Relaxed structures: amorphous SiO2/HfO2 with an oxide layer of 75% Te and 25% Al

Each slab has the added oxide between SiO2 below and HfO2 above. Learned potentials melted, quenched and relaxed it. DFT then relaxed only its middle, for up to 12 steps.

A slab (Al2Hf24O111Si24Te6), relaxed in r2SCAN:
167
Lattice="10.5 0 0 0 10.5 0 0 0 30" pbc="T T F"
O 3.533 9.895 5.423
O 1.272 0.677 5.512
O 3.287 2.171 5.479
O 3.229 7.18 5.773
O 9.991 2.781 5.866
Si 2.821 0.724 6.026
O 2.45 4.68 5.99
O 9.232 0.253 6.215
O 5.011 3.895 6.167
Si 0.002 1.269 6.273
O 7.404 2.807 6.323
Si 3.462 3.5 6.386
Si 3.416 8.642 6.454
Si 2.376 6.126 6.684
Si 8.826 3.444 6.794
O 0.836 6.633 6.846
O 8.62 5.064 6.893
Si 6.089 3.212 7.17
O 1.993 8.897 7.25
O 7.237 9.408 7.341
O 4.726 8.61 7.387
Si 8.752 9.887 7.515
O 3.221 0.674 7.633
O 6.768 6.92 7.587
O 9.786 8.64 7.687
O 0.48 1.343 7.833
Si 0.744 7.982 7.776
O 5.498 1.942 7.993
O 3.233 3.182 7.985
Si 7.53 5.58 8.009
Si 6.188 8.374 8.005
O 6.457 4.384 8.222
O 3.021 6.167 8.199
O 9.069 2.975 8.336
Si 3.953 1.817 8.534
O 8.807 0.345 8.834
Si 9.789 1.639 8.893
O 1.075 7.532 9.309
O 8.267 5.957 9.438
Si 2.441 6.664 9.614
O 6.067 8.494 9.61
O 3.987 1.708 10.146
O 3.616 7.544 10.19
O 10.313 1.967 10.347
O 2.045 5.527 10.677
Si 4.861 8.393 10.686
O 4.175 9.816 10.914
O 4.989 4.939 10.999
Te 9.071 5.701 11.154
Si 4.396 0.795 11.447
O 5.957 0.954 11.907
Si 10.083 1.671 11.911
O 7.771 4.573 11.916
O 8.418 7.294 11.896
O 8.58 1.147 12.117
O 5.424 7.831 12.072
O 0.8 0.7 12.334
Si 2.034 5.682 12.298
Te 5.845 4.278 12.413
O 3.401 1.054 12.695
O 10.272 3.066 12.704
O 0.661 6.42 12.733
Si 7.256 0.529 12.824
O 2.141 4.201 12.924
O 3.285 6.524 12.886
O 7.497 9.442 12.956
Si 4.755 7.056 13.318
Si 8.542 8.243 13.275
O 10.048 8.912 13.289
Si 1.978 0.833 13.462
O 5.73 5.774 13.618
Si 0.957 3.471 13.755
Te 1.191 8.236 13.984
O 7.048 1.12 14.308
O 1.666 2.143 14.361
O 1.84 10.069 14.441
O 4.594 8.083 14.549
O 8.312 7.433 14.629
O 0.311 4.349 14.89
O 5.244 3.214 15.059
Te 6.933 2.66 15.482
O 0.571 7.746 15.674
O 4.228 6.225 16.192
Si 4.424 7.874 16.18
O 9.159 9.53 16.421
O 9.516 2.198 16.47
Hf 9.142 7.562 16.495
Hf 10.204 4.03 16.731
O 3.066 8.578 16.73
O 8.97 5.484 16.823
Te 3.59 4.553 16.875
O 5.759 8.353 16.916
O 6.607 1.607 16.981
O 1.714 5.052 17.021
Al 9.517 0.562 17.106
O 0.674 0.361 17.774
Hf 1.614 8.933 18.052
O 0.189 7.234 18.207
O 3.076 2.942 18.426
O 8.137 7.84 18.402
Al 6.499 8.665 18.47
O 8.558 0.582 18.619
O 3.768 5.311 18.613
O 0.458 3.622 18.706
O 5.709 3.587 18.651
O 8.142 3.598 18.889
O 2.801 10.442 18.935
Hf 1.659 1.69 19.031
Hf 6.858 1.758 19.016
Hf 1.516 5.688 19.015
Te 6.787 5.188 19.16
O 2.478 7.452 19.164
O 5.954 10.259 19.154
O 5.724 7.543 19.544
O 0.184 9.098 19.916
Hf 9.419 7.447 20.007
Hf 4.156 3.57 20.149
Hf 4.258 0.12 20.313
Hf 9.573 3.615 20.309
O 10.48 5.585 20.295
Hf 4.088 6.974 20.343
Hf 9.411 0.106 20.378
O 0.162 1.777 20.401
O 5.357 1.899 20.408
O 5.454 5.172 20.597
O 8.066 5.438 20.648
O 2.867 1.841 20.741
O 8.117 1.868 20.797
O 2.742 5.236 20.754
O 8.243 8.933 20.819
O 3.516 8.857 20.904
O 4.087 0.12 22.426
O 9.338 0.11 22.44
O 4.088 3.617 22.426
O 9.34 3.612 22.443
O 4.089 7.119 22.422
O 9.34 7.114 22.443
O 1.56 0.114 22.621
O 6.812 0.123 22.633
O 1.562 3.617 22.624
O 6.814 3.62 22.631
O 1.56 7.117 22.62
O 6.816 7.122 22.632
Hf 2.679 1.866 22.907
Hf 7.93 1.87 22.927
Hf 2.679 5.369 22.907
Hf 7.931 5.37 22.927
Hf 2.678 8.867 22.905
Hf 7.93 8.872 22.925
Hf 0.098 0.112 24.02
Hf 5.339 0.122 24.015
Hf 0.1 3.613 24.022
Hf 5.34 3.621 24.014
Hf 0.098 7.114 24.022
Hf 5.34 7.121 24.011
O 1.25 1.863 24.439
O 4.049 1.873 24.383
O 6.491 1.873 24.449
O 9.308 1.863 24.395
O 1.246 5.368 24.439
O 4.048 5.374 24.381
O 6.488 5.372 24.444
O 9.303 5.362 24.4
O 1.247 8.861 24.439
O 4.048 8.871 24.379
O 6.488 8.873 24.445
O 9.303 8.87 24.399

A slab (Al2Hf24O111Si24Te6), relaxed in r2SCAN:
167
Lattice="10.5 0 0 0 10.5 0 0 0 30" pbc="T T F"
O 6.418 1.572 5.468
O 6.151 4.342 5.494
O 4.098 6.416 5.469
O 1.29 6.825 5.513
O 8.534 3.008 5.641
O 9.166 7.465 5.613
O 7.341 9.453 5.774
O 0.769 2.7 6.04
Si 6.956 3.012 6.037
O 6.619 6.899 6.045
O 4.811 10.078 6.033
O 10.021 4.987 6.103
Si 5.498 5.743 6.101
Si 6.309 0.128 6.227
Si 10.364 6.546 6.243
Si 2.75 7.057 6.208
Si 7.791 7.989 6.328
Si 9.867 3.431 6.448
O 2.774 8.665 6.439
O 2.642 0.963 6.498
Si 3.431 10.082 6.862
Si 2.055 2.389 6.996
O 3.116 3.634 7.016
O 5.06 5.32 7.607
O 2.64 6.227 7.602
O 6.863 2.955 7.67
O 6.517 0.387 7.812
O 10.346 6.828 7.854
O 8.091 8.083 7.935
O 9.66 3.035 8.023
Si 3.524 4.917 7.96
O 3.594 10.123 8.468
O 1.585 2.335 8.554
Si 6.589 1.735 8.697
Si 9.029 7.041 8.774
O 8.13 5.674 8.948
Si 0.249 2.885 9.229
O 5.187 2.19 9.426
O 3.649 4.453 9.481
O 1.097 9.409 9.749
Si 2.733 9.745 9.831
O 7.7 1.569 9.866
O 0.503 4.327 9.939
O 9.596 7.602 10.145
Si 4.846 3.596 10.196
O 6.28 4.371 10.276
O 10.476 1.834 10.419
Si 7.577 5.27 10.459
O 3.396 8.377 10.505
Si 10.292 8.973 10.652
O 9.054 9.998 10.677
O 2.934 0.436 10.862
Si 8.08 0.692 11.176
O 8.803 4.588 11.27
Si 10.414 4.644 11.418
O 7.222 6.514 11.467
O 4.264 3.462 11.648
O 6.655 0.236 11.818
O 0.6 5.993 11.942
Si 10.483 1.868 12.057
Si 3.753 8.098 12.053
O 0.222 8.608 12.179
O 4.839 6.947 12.334
O 8.928 1.45 12.356
Al 2.798 0.61 12.549
O 0.252 3.433 12.456
O 4.34 9.553 12.657
O 1.103 0.981 12.784
Si 6.414 6.992 12.771
Si 0.898 7.295 12.837
O 2.47 7.669 12.925
Si 5.961 9.933 13.039
O 6.764 8.529 13.107
Al 3.965 3.447 13.289
O 3.76 1.696 13.478
O 2.654 4.291 14.117
O 6.636 6.18 14.179
O 5.311 3.918 14.306
O 0.316 6.916 14.304
O 5.992 0.182 14.445
O 3.377 10.191 15.183
Te 1.459 3.379 15.283
Te 4.49 1.234 15.424
Te 5.223 5.474 15.357
O 2.662 2.136 15.979
O 10.35 9.018 16.011
O 9.425 0.993 16.111
Te 0.435 7.239 16.18
O 2.225 7.629 16.253
Te 8.162 2.589 16.56
O 9.74 3.586 16.685
Te 8.615 9.902 16.745
O 1.628 4.541 16.777
O 6.161 4.747 16.772
O 5.007 7.815 16.896
Hf 3.467 9.138 16.937
O 4.737 0.31 17.14
O 7.369 0.821 17.461
O 7.625 3.174 18.334
O 2.006 9.692 18.339
O 9.543 9.854 18.434
Hf 0.565 3.945 18.498
O 1.994 2.178 18.637
O 10.047 5.628 18.686
O 4.453 5.773 18.741
O 9.966 2.235 18.837
Hf 5.604 7.515 18.784
O 4.966 2.429 18.86
O 4.419 9.256 18.879
Hf 5.757 0.445 18.96
Hf 5.933 4.287 19.021
Hf 0.783 0.648 19.076
O 7.093 6.184 19.081
O 6.962 9.068 19.066
O 2.069 4.296 19.917
Hf 3.329 2.4 20.162
Hf 8.514 2.479 20.245
Hf 8.76 5.768 20.17
O 2.08 7.534 20.202
O 7.337 0.808 20.251
Hf 3.184 5.894 20.315
Hf 3.02 9.269 20.309
Hf 8.531 9.513 20.261
O 7.293 4.104 20.527
O 2.034 0.568 20.614
O 9.34 7.674 20.648
O 9.882 0.514 20.719
O 4.564 0.616 20.653
O 9.874 4.048 20.726
O 4.549 4.121 20.721
O 4.669 7.563 20.711
O 3.407 2.357 22.363
O 8.657 2.357 22.366
O 3.407 5.859 22.363
O 8.657 5.857 22.365
O 3.408 9.357 22.362
O 8.657 9.355 22.365
O 0.684 2.354 22.565
O 5.936 2.356 22.561
O 0.685 5.853 22.563
O 5.936 5.855 22.56
O 0.685 9.354 22.562
O 5.935 9.356 22.559
Hf 4.824 0.607 22.847
Hf 10.074 0.602 22.85
Hf 4.824 4.106 22.846
Hf 4.823 7.606 22.845
Hf 10.073 4.103 22.851
Hf 10.073 7.603 22.85
Hf 2.162 9.352 23.949
Hf 7.409 9.355 23.949
Hf 2.16 2.353 23.95
Hf 7.409 2.354 23.95
Hf 2.16 5.853 23.95
Hf 7.41 5.855 23.95
O 3.457 0.605 24.319
O 8.706 0.604 24.323
O 3.456 4.105 24.318
O 8.705 4.106 24.324
O 3.457 7.606 24.321
O 8.706 7.606 24.325
O 1.015 0.602 24.375
O 6.264 0.606 24.372
O 1.015 4.104 24.378
O 6.264 4.107 24.374
O 1.017 7.603 24.375
O 6.265 7.606 24.372

A slab (Al2Hf24O111Si24Te6), relaxed in r2SCAN:
167
Lattice="10.5 0 0 0 10.5 0 0 0 30" pbc="T T F"
O 2.559 4.74 5.413
O 4.433 6.752 5.427
O 5.259 4.156 5.483
O 10.474 4.151 5.75
Si 4.066 5.213 5.861
O 2.59 8.597 5.86
O 5.133 9.379 5.923
O 5.955 1.586 5.968
O 10.284 9.016 6.138
O 7.864 3.404 6.161
Si 6.244 3.152 6.348
Si 4.122 8.143 6.266
Si 1.242 4.993 6.365
O 0.971 6.608 6.396
O 7.634 10.082 6.424
Si 6.064 0.06 6.582
Si 1.165 8.214 6.568
Si 9.262 3.897 6.825
Si 8.955 9.348 7.064
O 3.843 5.244 7.46
O 9.126 5.378 7.467
O 8.441 7.936 7.638
O 5.896 3.523 7.893
O 1.379 4.453 7.917
O 4.256 7.725 7.864
O 9.848 2.943 8.04
O 5.434 0.229 8.081
O 1.408 8.662 8.101
O 6.817 6.023 8.241
Si 8.358 6.497 8.317
O 9.446 10.3 8.278
Si 3.867 6.323 8.654
Si 0.545 3.571 9.014
Si 6.134 4.733 8.955
O 2.448 6.501 9.314
Si 1.654 7.886 9.526
Si 5.926 0.204 9.651
Si 8.935 0.371 9.709
O 4.87 5.513 9.653
O 1.22 2.345 9.756
O 8.669 6.448 9.889
O 7.458 10.111 9.884
O 8.502 1.919 9.989
O 5.908 1.724 10.203
O 7.022 4.111 10.151
O 0.051 4.644 10.151
O 0.358 7.415 10.327
O 2.545 8.721 10.535
O 4.859 9.872 10.525
O 10.297 0.247 10.636
Si 7.19 2.59 10.681
Si 10.023 6.081 10.718
Si 1.035 1.285 10.959
O 2.522 0.676 11.059
Si 3.41 9.851 11.239
O 4.47 6.842 12.001
Te 6.393 7.004 11.985
O 7.309 2.61 12.26
O 9.687 6.075 12.3
O 0.765 2.011 12.383
O 2.159 5.305 12.456
O 3.553 9.537 12.815
O 6.622 8.548 12.891
O 6.668 5.697 13.323
Te 3.15 6.494 13.392
Te 10.441 4.852 13.737
O 6.064 0.809 13.769
Si 6.944 2.223 13.793
Si 1.246 1.948 13.921
O 2.681 1.136 14.18
Si 3.028 10.043 14.27
O 6.015 3.399 14.385
O 8.325 1.951 14.526
O 4.296 5.398 14.497
Si 5.893 4.998 14.607
O 1.657 9.219 14.621
O 1.534 3.318 14.735
O 0.873 6.201 14.722
O 0.295 1.17 14.946
O 9.019 4.902 14.949
Te 6.237 9.854 15.001
O 4.283 9.827 15.306
O 6.567 5.517 15.961
Si 0.738 9.527 15.998
O 9.684 9.915 16.191
Hf 8.956 1.331 16.304
O 6.992 0.351 16.359
Hf 1.847 1.92 16.535
Te 1.345 6.265 16.757
O 0.679 8.045 16.765
O 1.795 10.44 16.823
Hf 8.259 4.947 16.884
O 3.538 2.721 16.991
O 7.685 3.019 16.983
O 0.006 2.541 17.111
O 10.255 5.54 17.264
O 7.963 6.332 18.521
O 8.802 1.199 18.626
O 5.014 6.422 18.582
O 1.853 4.124 18.712
O 5.448 1.403 18.811
O 1.912 1.631 18.756
O 5.52 3.926 18.751
O 1.489 6.898 18.769
Hf 3.788 2.881 18.936
O 8.906 3.936 18.858
Te 3.991 7.988 18.876
O 5.736 8.829 18.919
Hf 7.13 2.701 19.011
O 8.997 8.682 19.043
Hf 0.186 2.931 19.128
Al 0.115 8.011 19.308
Al 7.372 7.989 19.366
O 0.57 9.569 19.971
O 3.643 9.644 20.077
Hf 9.015 0.009 20.2
Hf 5.441 5.35 20.239
Hf 5.568 0.104 20.283
Hf 2.025 0.388 20.311
Hf 8.764 5.415 20.273
Hf 1.847 5.46 20.255
O 3.638 4.412 20.452
O 7.283 9.523 20.538
O 7.148 4.225 20.589
O 0.142 4.383 20.587
O 3.602 7.027 20.6
O 7.214 1.516 20.72
O 0.138 1.552 20.695
O 3.676 1.639 20.734
O 7.083 6.853 20.743
O 10.45 6.907 20.694
O 1.89 0.472 22.376
O 5.388 0.473 22.375
O 8.891 0.472 22.376
O 1.888 5.723 22.374
O 5.39 5.723 22.374
O 8.891 5.723 22.373
O 1.89 2.998 22.568
O 5.39 2.998 22.57
O 8.887 2.998 22.567
O 1.889 8.25 22.566
O 5.389 8.249 22.569
O 8.889 8.249 22.567
Hf 0.138 1.883 22.857
Hf 3.639 1.883 22.858
Hf 7.138 1.884 22.859
Hf 0.138 7.133 22.856
Hf 3.639 7.134 22.856
Hf 7.138 7.134 22.857
Hf 1.89 4.469 23.957
Hf 5.39 4.47 23.957
Hf 8.889 4.47 23.957
Hf 1.889 9.719 23.958
Hf 5.39 9.72 23.959
Hf 8.89 9.719 23.959
O 0.14 0.514 24.333
O 3.639 0.513 24.334
O 7.139 0.512 24.333
O 0.138 5.764 24.331
O 3.638 5.764 24.331
O 7.141 5.763 24.33
O 0.138 3.322 24.38
O 3.639 3.322 24.383
O 7.138 3.321 24.386
O 0.14 8.571 24.382
O 3.638 8.572 24.382
O 7.14 8.571 24.384

A slab (Al2Hf24O111Si24Te6), relaxed in r2SCAN:
167
Lattice="10.5 0 0 0 10.5 0 0 0 30" pbc="T T F"
O 8.712 0.802 5.469
O 3.571 0.845 5.636
O 0.924 1.578 5.583
O 3.072 6.178 5.624
O 9.361 3.34 5.711
O 2.744 3.464 5.724
O 8.337 8.736 5.91
O 6.132 10.405 5.867
Si 9.87 1.815 6.048
O 0.664 5.128 6.032
O 8.807 6.131 6.12
O 4.128 8.732 6.094
Si 2.43 1.911 6.152
Si 7.721 10.218 6.212
Si 2.249 4.91 6.273
Si 4.583 10.281 6.394
Si 9.651 4.77 6.454
Si 3.612 7.319 6.681
Si 8.448 7.494 6.95
O 4.711 6.505 7.559
O 7.008 7.413 7.644
O 9.931 1.533 7.652
O 2.352 7.602 7.69
O 2.51 1.845 7.78
O 7.852 10.403 7.825
O 2.392 4.998 7.898
O 4.439 0.126 7.996
O 9.295 4.494 8.027
O 9.434 7.773 8.228
O 7.606 2.42 8.321
O 6.715 4.896 8.409
Si 6.062 6.389 8.419
Si 8.604 1.15 8.506
Si 2.115 6.365 8.729
Si 3.667 1.329 8.798
Si 7.96 3.932 8.779
O 4.771 2.489 9.174
O 0.648 6.306 9.285
Si 10.091 7.441 9.661
O 3.104 0.5 10.03
O 3.098 6.416 9.998
O 5.703 6.75 9.971
O 8.954 0.887 10.064
O 0.389 8.691 10.349
O 8.285 4.067 10.352
O 2.433 3.423 10.51
Si 4.044 3.151 10.596
O 9.05 6.666 10.653
Si 4.445 6.17 10.831
O 4.769 4.536 10.993
Si 9.122 5.141 11.244
O 0.169 4.695 11.325
O 0.366 2.104 11.453
Si 3.484 0.436 11.59
Si 9.575 1.137 11.558
Si 1.204 3.486 11.619
O 4.14 1.974 11.785
Si 0.854 9.273 11.826
O 4.621 9.891 12.113
O 2.058 10.378 12.116
O 10.042 10.197 12.195
O 4.199 6.792 12.282
O 8.498 1.795 12.578
O 8.43 5.061 12.681
O 1.337 8.015 12.711
O 1.823 3.763 13.081
Te 6.691 1.325 13.277
Al 2.897 7.439 13.32
Si 4.83 9.611 13.751
O 6.407 3.066 13.957
Te 5.156 4.56 14.003
O 6.34 9.05 14.131
O 4.866 0.634 14.346
Si 8.232 5.345 14.254
O 3.669 8.669 14.276
O 6.607 5.667 14.417
O 2.621 6.061 14.384
Te 1.077 5.025 14.59
O 9.057 6.628 14.698
O 7.541 0.716 14.86
O 8.74 4.088 15.141
Te 0.313 10.296 15.284
O 2.064 0.574 15.429
Si 7.178 9.672 15.43
O 1.77 3.74 15.737
O 8.638 9.05 15.721
O 4.669 4.454 15.76
O 10.067 1.308 16.038
O 0.617 6.103 16.449
Al 3.288 3.738 16.579
Hf 9.346 7.295 16.566
Te 3.534 0.336 16.672
Hf 8.998 2.855 16.651
O 0.558 9.043 16.665
O 6.335 9.587 16.79
O 3.842 2.143 16.866
O 7.266 2.354 17.25
O 7.739 6.426 17.334
O 3.029 4.696 18.03
O 2.406 0.161 18.197
O 9.717 3.805 18.194
Te 1.457 5.768 18.502
O 2.213 7.514 18.513
O 10.205 0.399 18.64
O 4.891 0.572 18.65
O 4.941 7.537 18.572
O 10.047 7.647 18.552
O 5.546 4.088 18.818
Hf 6.399 6.031 18.842
Hf 0.867 9.322 18.828
Hf 6.079 9.311 18.795
Hf 6.338 2.122 18.977
O 7.363 0.235 19.394
O 7.293 7.932 19.585
O 2.705 2.451 19.972
O 7.922 5.519 20.027
O 7.912 2.552 20.108
Hf 3.886 4.048 20.137
Hf 3.495 0.649 20.181
Hf 9.14 0.745 20.21
Hf 9.332 3.999 20.151
O 2.584 5.72 20.239
Hf 3.648 7.582 20.184
Hf 9.044 7.332 20.263
O 2.373 9.348 20.32
O 5.093 5.932 20.638
O 4.959 9.293 20.604
O 10.07 9.254 20.621
O 5.096 2.254 20.687
O 10.363 2.319 20.732
O 10.35 5.78 20.679
O 3.878 0.561 22.323
O 9.13 0.555 22.321
O 3.879 4.049 22.314
O 9.133 4.067 22.313
O 3.884 7.538 22.32
O 9.136 7.566 22.312
O 1.157 0.557 22.528
O 6.402 0.559 22.517
O 1.155 4.06 22.515
O 6.407 4.058 22.501
O 1.163 7.561 22.512
O 6.409 7.554 22.503
Hf 0.044 2.31 22.806
Hf 5.287 2.309 22.803
Hf 0.043 5.812 22.799
Hf 5.288 5.804 22.797
Hf 0.043 9.307 22.81
Hf 5.295 9.303 22.801
Hf 2.628 0.556 23.911
Hf 7.875 0.559 23.902
Hf 2.627 4.056 23.902
Hf 7.872 4.062 23.894
Hf 2.627 7.552 23.904
Hf 7.877 7.557 23.894
O 1.476 2.31 24.336
O 3.917 2.309 24.279
O 6.725 2.315 24.326
O 9.163 2.316 24.268
O 1.474 5.81 24.331
O 3.917 5.795 24.274
O 6.722 5.809 24.323
O 9.164 5.816 24.264
O 1.479 9.302 24.341
O 3.919 9.299 24.268
O 6.728 9.305 24.325
O 9.167 9.308 24.277

A slab (Al2Hf24O111Si24Te6), relaxed in r2SCAN:
167
Lattice="10.5 0 0 0 10.5 0 0 0 30" pbc="T T F"
O 4.519 5.859 5.344
O 4.384 8.617 5.446
O 6.736 7.377 5.483
O 4.951 3.143 5.679
O 8.844 5.83 5.821
O 5.227 0.574 5.881
Si 5.155 7.275 5.867
O 8.979 3.137 6.02
O 2.621 10.382 6.133
O 0.638 4.596 6.278
Si 4.517 4.554 6.335
Si 8.043 7.101 6.418
Si 4.161 9.939 6.352
O 8.569 0.456 6.526
Si 9.541 4.578 6.537
O 9.036 8.365 6.48
O 1.422 2.11 6.588
Si 5.426 1.963 6.696
Si 8.461 1.982 7.042
O 3.075 4.313 7.028
Si 1.624 3.633 7.142
Si 1.598 0.597 7.168
O 6.899 2.22 7.261
Si 9.264 9.726 7.316
O 5.689 4.797 7.442
O 0.322 10.137 7.361
O 5.017 7.252 7.493
O 7.51 6.721 7.915
O 4.508 1.939 8.049
O 4.37 9.854 7.992
O 9.303 4.631 8.17
Si 6.006 6.187 8.214
O 9.339 2.092 8.423
O 2.257 0.732 8.647
O 1.1 3.578 8.695
Si 3.866 0.668 8.833
O 8.564 9.489 8.784
Si 10.008 3.449 9.055
O 5.388 6.054 9.707
O 0.145 8.089 9.805
O 2.665 6.91 9.933
Si 9.339 9.024 10.145
O 4.305 0.714 10.358
O 9.833 3.556 10.645
Si 4.106 6.523 10.596
Si 1.244 7.247 10.691
O 8.252 8.19 11.025
O 9.786 10.318 11.013
O 0.608 5.812 11.077
O 4.612 7.94 11.24
O 8.523 5.573 11.559
Si 4.782 1.379 11.746
O 4.838 2.998 11.744
Si 9.97 4.817 11.675
O 3.857 5.407 11.736
O 1.503 8.135 12.027
O 6.212 0.737 12.082
Si 8.259 7.04 12.166
O 0.945 1.394 12.271
Si 10.073 0.535 12.435
Si 4.05 4.095 12.643
O 3.582 0.972 12.806
O 8.79 1.512 12.839
O 6.786 7.012 12.888
Te 5.331 8.285 12.944
O 2.562 3.398 12.958
Si 2.226 1.798 13.16
O 10.278 4.401 13.197
O 9.405 7.329 13.266
Te 7.343 0.608 13.719
O 10.17 9.98 13.658
Hf 0.725 8.176 13.814
O 4.227 7.411 14.043
O 4.707 4.408 14.064
O 1.39 6.342 14.325
O 6.312 1.914 14.511
O 1.854 1.547 14.713
Te 1.058 4.595 14.827
O 1.881 9.355 15.035
O 8.232 0.786 15.649
Te 8.701 6.415 15.604
Si 4.409 4.46 15.689
O 9.66 8.079 15.735
Si 1.848 0.306 15.766
O 2.797 4.648 15.877
Te 4.478 9.529 16.02
O 10.166 5.372 16.155
O 5.274 5.664 16.339
O 4.935 3.096 16.398
Hf 9.416 9.99 16.451
O 3.25 0.369 16.614
Hf 6.491 1.929 16.668
O 0.597 0.437 16.762
O 5.921 10.38 16.806
O 7.812 6.678 17.246
O 7.858 3.163 17.258
O 4.148 8.296 17.349
Al 6.267 5.885 17.701
O 8.587 9.666 18.123
Te 0.637 3.401 18.713
O 6.459 1.695 18.911
O 6.339 4.627 18.907
O 5.99 7.067 19.05
O 2.077 2.212 19.132
O 9.446 4.598 19.11
O 9.755 2.083 19.207
Hf 7.817 3.265 19.284
O 2.301 7.331 19.38
O 9.651 7.489 19.443
Hf 4.185 8.347 19.368
Hf 7.706 8.477 19.48
O 5.856 9.473 19.772
O 3.227 9.947 19.776
Al 0.755 8.137 19.919
O 1.126 4.541 20.235
O 0.586 9.841 20.299
Hf 6.19 0.742 20.644
Hf 2.532 1.013 20.653
O 4.222 4.717 20.653
Hf 5.988 5.657 20.702
Hf 9.422 5.849 20.698
Hf 9.666 0.688 20.762
Hf 2.627 5.812 20.791
O 8.058 9.919 20.793
O 7.745 4.614 20.978
O 7.843 1.938 21.142
O 7.74 7.124 21.119
O 4.385 1.634 21.191
O 4.316 7.221 21.158
O 0.755 6.996 21.302
O 0.759 1.813 21.36
O 2.562 0.678 22.879
O 6.054 0.676 22.881
O 9.549 0.676 22.881
O 2.559 5.934 22.855
O 6.052 5.929 22.859
O 9.55 5.931 22.855
O 2.559 3.204 23.064
O 6.054 3.202 23.075
O 9.555 3.201 23.07
O 2.561 8.461 23.053
O 6.064 8.459 23.056
O 9.559 8.459 23.053
Hf 0.809 7.344 23.333
Hf 4.311 7.342 23.334
Hf 7.809 7.341 23.337
Hf 0.807 2.09 23.362
Hf 4.306 2.087 23.367
Hf 7.804 2.088 23.368
Hf 2.558 4.682 24.443
Hf 9.556 4.682 24.445
Hf 6.054 4.682 24.451
Hf 2.562 9.92 24.457
Hf 6.061 9.92 24.46
Hf 9.559 9.92 24.459
O 0.808 0.715 24.832
O 4.308 0.714 24.841
O 7.804 0.716 24.842
O 0.806 5.974 24.805
O 4.304 5.974 24.812
O 7.804 5.975 24.813
O 0.808 3.535 24.88
O 4.303 3.532 24.887
O 7.806 3.535 24.885
O 0.811 8.772 24.871
O 4.312 8.77 24.871
O 7.813 8.771 24.876
